Relaxed crystal structures

BaMnP2 (Imm2), relaxed in r2SCAN:
{"group": "Imm2", "cell": {"a": 3.923, "b": 23.021, "c": 4.123}, "sites": [["Ba", "4d", 0, 0.11, 0], ["Mn", "4d", 0, 0.2518, 0.4961], ["P", "4d", 0, 0.3102, -0.004], ["P", "2a", 0, 0, 0.4813], ["P", "2b", 0, 0.5, 0.6493]]}

RbMnN2 (Fd-3m), relaxed in r2SCAN:
{"group": "Fd-3m", "origin": 2, "cell": {"a": 7.955}, "sites": [["Rb", "8a", 0.125, 0.125, 0.125], ["Mn", "8b", 0.375, 0.375, 0.375], ["N", "16d", 0.5, 0.5, 0.5]]}

SrMnSb2 (Pnma), relaxed in r2SCAN:
{"group": "Pnma", "cell": {"a": 23.306, "b": 4.413, "c": 4.447}, "sites": [["Sr", "4c", 0.1129, 0.25, 0.7288], ["Mn", "4c", 0.2503, 0.25, 0.2288], ["Sb", "4c", 0.0012, 0.25, 0.2207], ["Sb", "4c", 0.3209, 0.25, 0.7289]]}

SrMnP2 (Amm2), relaxed in r2SCAN:
{"group": "Amm2", "cell": {"a": 5.62, "b": 21.521, "c": 5.7}, "sites": [["Sr", "4d", 0, 0.1155, 0], ["Sr", "4e", 0.5, 0.1038, 0.5074], ["Mn", "8f", 0.2512, 0.2499, 0.2532], ["P", "4d", 0, 0.3153, 0.003], ["P", "4e", 0.5, 0.3151, 0.5034], ["P", "4c", 0.2023, 0, 0.2275], ["P", "4c", 0.3003, 0, 0.8468]]}

CaMnP2 (Amm2), relaxed in r2SCAN:
{"group": "Amm2", "cell": {"a": 5.482, "b": 20.437, "c": 5.545}, "sites": [["Ca", "4d", 0, 0.1145, 0], ["Ca", "4e", 0.5, 0.1037, 0.5078], ["Mn", "8f", 0.2508, 0.2499, 0.2554], ["P", "4d", 0, 0.3206, 0.0052], ["P", "4e", 0.5, 0.3203, 0.5057], ["P", "4c", 0.2066, 0, 0.2297], ["P", "4c", 0.2959, 0, 0.8369]]}

CaMnAs2 (Imm2), relaxed in r2SCAN:
{"group": "Imm2", "cell": {"a": 3.962, "b": 21.171, "c": 4.055}, "sites": [["Ca", "4d", 0, 0.1094, 0], ["Mn", "4d", 0, 0.251, 0.5027], ["As", "4d", 0, 0.3235, 0.0027], ["As", "2a", 0, 0, 0.4858], ["As", "2b", 0, 0.5, 0.5875]]}

SrMnP2 (P21/m), relaxed in r2SCAN:
{"group": "P2_1/m", "cell": {"a": 5.724, "b": 5.619, "c": 10.74, "beta": 92.15}, "sites": [["Sr", "2e", 0.978, 0.25, 0.2325], ["Sr", "2e", 0.4836, 0.75, 0.2049], ["Mn", "4f", 0.2525, 0.5001, 0.4996], ["P", "2e", 0.491, 0.25, 0.3679], ["P", "2e", 0.9906, 0.75, 0.3713], ["P", "4f", 0.1891, 0.4507, 1.0044]]}
